Relaxed surfaces of NbO5Sr3 (P4/mmm)

Miller indices refer to the conventional cell with roughly a = 4.0 Å, c = 9.0 Å. A slab's termination, or an adsorbate's site, needn't be the most stable one. Unless it was free, the lattice is the bulk crystal's, which may come from another functional.

A (001) slab (4 Nb, 20 O and 12 Sr atoms), relaxed in r2SCAN+rVV10 with the first 14 atoms held:
36
Lattice="5.561 0 0 0 5.561 0 0 0 30.9629" pbc="T T F"
Nb 0 0 12.189
O 1.39 1.39 12.189
O 4.171 1.39 12.189
Nb 2.78 2.78 12.189
O 1.39 4.171 12.189
O 4.171 4.171 12.189
Sr 2.78 0 14.139
Sr 0 2.78 14.139
O 0 0 14.285
O 2.78 2.78 14.285
Sr 0 0 16.678
O 2.78 0 16.678
O 0 2.78 16.678
Sr 2.78 2.78 16.678
Sr 0.1 0.115 7.71
Sr 2.881 2.666 7.71
O 2.622 0.165 7.885
O 5.403 2.616 7.885
O 2.772 2.803 10.106
O 5.552 5.539 10.106
Sr 0.003 2.79 10.246
Sr 2.783 5.552 10.246
O 2.725 2.789 19.103
O 0.028 5.512 19.103
Sr 0.016 2.795 19.199
Sr 2.775 5.56 19.2
O 4.418 1.632 21.134
O 1.639 1.116 21.21
Nb 2.771 2.765 21.216
O 3.902 4.414 21.187
Nb 5.551 5.546 21.216
O 1.121 3.896 21.262
O 5.483 0.055 23.238
O 2.856 2.726 23.238
Sr 5.502 2.716 23.188
Sr 2.791 5.547 23.185

A (110) slab (8 Nb, 40 O and 24 Sr atoms, net moment 1 μB), relaxed in r2SCAN+rVV10:
72
Lattice="5.561 0 0 0 17.9558 0 0 0 26.522" pbc="T T F"
O 1.306 8.978 7.88
O 4.255 8.978 7.88
Nb 2.78 0 8.865
Nb 2.78 8.978 8.927
Sr 0 7.149 9.054
Sr 0 10.807 9.054
Sr 0 2.128 9.163
O 2.78 2.087 9.187
Sr 0 15.827 9.163
O 2.78 15.869 9.187
Sr 2.78 4.568 9.39
O 2.78 6.986 9.394
O 2.78 10.97 9.394
Sr 2.78 13.388 9.39
O 0 4.569 9.471
O 0 13.387 9.471
O 1.337 0 10.236
O 4.224 0 10.236
O 1.391 8.978 10.643
O 4.17 8.978 10.643
Nb 0 0 11.678
O 0 2.037 11.749
O 0 15.919 11.749
Sr 2.78 1.902 11.775
Sr 2.78 16.054 11.775
O 2.78 4.491 11.881
Sr 2.78 7.127 11.936
Sr 2.78 10.829 11.936
O 2.78 13.465 11.881
Sr 0 4.53 11.953
Nb 0 8.978 11.971
Sr 0 13.425 11.953
O 0 6.964 12.082
O 0 10.992 12.082
O 1.395 0 13.107
O 4.166 0 13.107
O 1.382 8.978 13.421
O 4.179 8.978 13.421
O 2.78 2.001 14.408
O 2.78 15.955 14.408
Nb 2.78 0 14.573
Sr 0 1.852 14.607
O 0 4.445 14.613
Sr 2.78 4.442 14.57
O 0 13.511 14.613
Sr 2.78 13.514 14.57
Sr 0 16.104 14.607
O 2.78 6.912 14.749
O 2.78 11.043 14.749
Sr 0 7.062 14.765
Sr 0 10.894 14.765
Nb 2.78 8.978 14.856
O 1.395 0 15.892
O 4.166 0 15.892
O 1.447 8.978 16.287
O 4.114 8.978 16.287
O 2.78 4.369 17.043
O 2.78 13.587 17.043
O 0 1.975 17.139
Sr 0 4.403 17.131
Sr 0 13.553 17.131
O 0 15.981 17.139
O 0 6.806 17.28
O 0 11.149 17.28
Sr 2.78 6.816 17.352
Sr 2.78 11.14 17.352
Sr 2.78 1.834 17.513
Sr 2.78 16.122 17.513
Nb 0 0 17.62
Nb 0 8.978 17.625
O 1.474 0 18.666
O 4.087 0 18.666

A (101) slab (6 Nb, 30 O and 18 Sr atoms), relaxed in r2SCAN+rVV10 with the first 18 atoms held:
54
Lattice="3.9322 0 0 0 19.6025 0 0 0 25.4232" pbc="T T F"
Sr 0 0.957 11.302
O 0 5.857 11.302
Sr 0 10.758 11.302
O 0 15.659 11.302
Sr 1.966 7.644 12.084
Sr 1.966 17.445 12.084
O 0 3.149 12.262
O 0 12.95 12.262
O 1.966 0.168 13.103
Nb 0 5.069 13.103
O 1.966 5.069 13.103
O 1.966 9.969 13.103
Nb 0 14.87 13.103
O 1.966 14.87 13.103
O 0 6.988 13.944
O 0 16.79 13.944
Sr 1.966 2.493 14.121
Sr 1.966 12.295 14.121
O 0 7.667 7.829
O 0 17.469 7.829
Sr 0 2.554 7.965
Sr 0 12.356 7.965
Sr 1.966 9.022 8.457
Sr 1.966 18.824 8.457
O 0 4.681 8.947
O 0 14.482 8.947
Nb 0 6.59 9.332
Nb 0 16.392 9.332
O 1.966 1.764 9.472
O 1.966 11.566 9.472
O 1.966 6.65 9.554
O 1.966 16.452 9.554
O 0 8.456 10.406
O 0 18.257 10.406
Sr 1.966 4.14 10.596
Sr 1.966 13.941 10.596
O 0 4.103 14.828
Sr 0 9.263 14.772
O 0 13.905 14.828
Sr 0 19.065 14.772
O 0 1.635 15.934
Sr 1.966 6.417 15.893
O 0 11.436 15.934
Sr 1.966 16.218 15.893
O 1.966 8.743 16.154
O 1.966 18.544 16.154
O 1.966 3.405 16.796
Nb 0 3.677 16.761
O 1.966 13.206 16.796
Nb 0 13.478 16.762
O 0 5.465 17.176
O 0 15.267 17.176
Sr 1.966 0.907 17.369
Sr 1.966 10.708 17.369

A (210) slab (12 Nb, 60 O and 36 Sr atoms, net moment 1.9 μB), relaxed in r2SCAN+rVV10 with the first 44 atoms held:
108
Lattice="8.7927 0 0 0 17.9558 0 0 0 25.9512" pbc="T T F"
O 3.517 0 11.217
Sr 7.913 1.95 11.217
O 7.913 4.489 11.217
Sr 7.913 7.028 11.217
O 3.517 8.978 11.217
Sr 7.913 10.928 11.217
O 7.913 13.467 11.217
Sr 7.913 16.006 11.217
Nb 1.759 0 12.096
O 6.155 0 12.096
O 1.759 2.096 12.096
Sr 1.759 4.489 12.096
O 1.759 6.882 12.096
Nb 1.759 8.978 12.096
O 6.155 8.978 12.096
O 1.759 11.074 12.096
Sr 1.759 13.467 12.096
O 1.759 15.86 12.096
O 0 0 12.976
Sr 4.396 1.95 12.976
O 4.396 4.489 12.976
Sr 4.396 7.028 12.976
O 0 8.978 12.976
Sr 4.396 10.928 12.976
O 4.396 13.467 12.976
Sr 4.396 16.006 12.976
O 2.638 0 13.855
Nb 7.034 0 13.855
O 7.034 2.096 13.855
Sr 7.034 4.489 13.855
O 7.034 6.882 13.855
O 2.638 8.978 13.855
Nb 7.034 8.978 13.855
O 7.034 11.074 13.855
Sr 7.034 13.467 13.855
O 7.034 15.86 13.855
O 5.276 0 14.734
Sr 0.879 1.95 14.734
O 0.879 4.489 14.734
Sr 0.879 7.028 14.734
O 5.276 8.978 14.734
Sr 0.879 10.928 14.734
O 0.879 13.467 14.734
Sr 0.879 16.006 14.734
O 1.514 0 7.456
O 1.512 8.978 7.453
Nb 0.134 0 8.583
Nb 0.134 8.978 8.583
O 4.195 0 8.671
O 4.194 8.978 8.671
O 0.151 2.049 8.907
Sr 0.247 4.489 8.925
O 0.152 6.93 8.907
O 0.152 11.026 8.907
Sr 0.247 13.467 8.925
O 0.151 15.907 8.907
O 7.046 0 9.426
Sr 2.674 1.883 9.407
Sr 2.675 7.094 9.407
O 7.046 8.978 9.425
Sr 2.675 10.861 9.407
Sr 2.674 16.073 9.407
O 2.609 4.489 9.742
O 2.609 13.467 9.742
Nb 5.281 0 10.133
Nb 5.281 8.978 10.133
O 0.974 0 10.3
O 0.974 8.978 10.3
O 5.203 2.017 10.525
O 5.204 6.961 10.525
O 5.204 10.995 10.525
O 5.203 15.939 10.525
Sr 5.101 4.489 10.55
Sr 5.101 13.467 10.55
Sr 3.521 4.489 15.508
Sr 3.521 13.467 15.508
O 7.865 0 15.722
O 3.485 2.071 15.748
O 3.484 6.907 15.746
O 7.862 8.978 15.723
O 3.484 11.048 15.746
O 3.485 15.885 15.748
Nb 3.559 0 15.9
Nb 3.559 8.978 15.9
O 6.322 4.488 16.132
O 6.322 13.468 16.132
Sr 6.209 1.953 16.4
Sr 6.209 7.024 16.401
Sr 6.209 10.932 16.401
Sr 6.209 16.003 16.4
Sr 8.771 4.49 17.113
Sr 8.771 13.466 17.113
Nb 0.417 0 17.244
O 0.22 1.957 17.18
O 0.218 7.021 17.179
Nb 0.416 8.978 17.244
O 0.218 10.935 17.179
O 0.22 15.999 17.18
O 4.839 0 17.31
O 4.838 8.978 17.309
O 2.292 4.49 17.647
O 2.292 13.466 17.647
O 2.231 0 17.826
O 2.231 8.978 17.825
Sr 2.783 2.321 18.218
Sr 2.788 6.658 18.219
Sr 2.788 11.298 18.219
Sr 2.783 15.635 18.218

A (100) slab (12 Nb, 60 O and 36 Sr atoms, net moment 0.8 μB), relaxed in r2SCAN+rVV10:
108
Lattice="3.9322 0 0 0 35.9115 0 0 0 27.1966" pbc="T T F"
O 0 8.46 7.688
O 0 0.488 7.841
Sr 1.966 11.193 7.896
Sr 1.966 6.741 7.964
Sr 1.966 15.702 7.982
Sr 1.966 2.071 8.05
O 1.966 4.435 8.577
O 1.966 13.402 8.568
Nb 0 8.897 9.514
O 0 10.959 9.539
O 1.966 17.923 9.465
Nb 0 18.126 9.527
O 1.966 8.95 9.637
O 0 15.881 9.625
O 1.966 26.985 9.591
Nb 0 35.846 9.603
Sr 0 22.531 9.737
Nb 0 26.989 9.688
O 1.966 0.068 9.821
O 0 20.023 9.841
Sr 0 31.449 9.837
O 0 6.86 9.926
O 0 25.017 9.924
O 0 2.019 10.01
Sr 0 4.433 10.027
Sr 0 13.44 9.964
O 0 28.949 9.959
O 0 33.936 9.976
O 1.966 22.489 11.383
O 0 17.806 11.505
Sr 1.966 19.915 11.542
O 1.966 31.438 11.483
O 0 9.034 11.602
Sr 1.966 16.036 11.567
Sr 1.966 25.058 11.551
O 0 26.969 11.647
Sr 1.966 28.873 11.595
Sr 1.966 7.026 11.702
Sr 1.966 10.861 11.674
Sr 1.966 34.034 11.673
O 0 0.034 11.751
Sr 1.966 1.885 11.75
O 1.966 13.426 11.924
O 1.966 4.47 12.052
O 0 20.001 13.364
O 0 15.887 13.547
Nb 0 17.944 13.491
O 1.966 17.954 13.48
Sr 0 22.449 13.507
O 0 6.936 13.611
Nb 0 8.981 13.583
O 1.966 8.984 13.577
O 0 11.043 13.568
Sr 0 13.472 13.608
O 0 24.892 13.585
Nb 0 26.937 13.613
O 1.966 26.94 13.62
O 0 28.999 13.629
Sr 0 31.428 13.589
O 0 33.843 13.65
O 1.966 -0.002 13.717
Sr 0 4.493 13.689
Nb 0 35.899 13.706
O 0 2.045 13.832
O 1.966 22.426 15.145
O 1.966 31.382 15.273
O 0 17.99 15.446
Sr 1.966 19.841 15.447
O 0 9.013 15.549
Sr 1.966 16.078 15.523
Sr 1.966 24.981 15.494
Sr 1.966 28.817 15.523
Sr 1.966 7.102 15.646
Sr 1.966 10.917 15.601
O 0 26.989 15.594
Sr 1.966 33.992 15.63
Sr 1.966 1.959 15.655
O 1.966 13.482 15.714
O 0 35.762 15.692
O 1.966 4.533 15.814
O 0 10.993 17.238
O 0 15.98 17.221
O 0 19.975 17.186
Sr 0 22.389 17.169
Sr 0 31.396 17.233
O 0 7.062 17.273
O 0 24.816 17.271
O 0 2.068 17.356
Sr 0 13.493 17.36
O 1.966 18.024 17.376
Sr 0 4.575 17.46
Nb 0 9.033 17.508
O 1.966 9.029 17.605
Nb 0 17.891 17.593
O 1.966 26.906 17.559
O 0 33.836 17.572
Nb 0 0.17 17.67
Nb 0 26.852 17.683
O 0 28.914 17.657
O 1.966 35.878 17.732
O 1.966 22.39 18.619
O 1.966 31.358 18.629
Sr 1.966 20.027 19.146
Sr 1.966 24.697 19.233
Sr 1.966 33.658 19.214
Sr 1.966 29.149 19.3
O 0 18.444 19.356
O 0 26.416 19.508
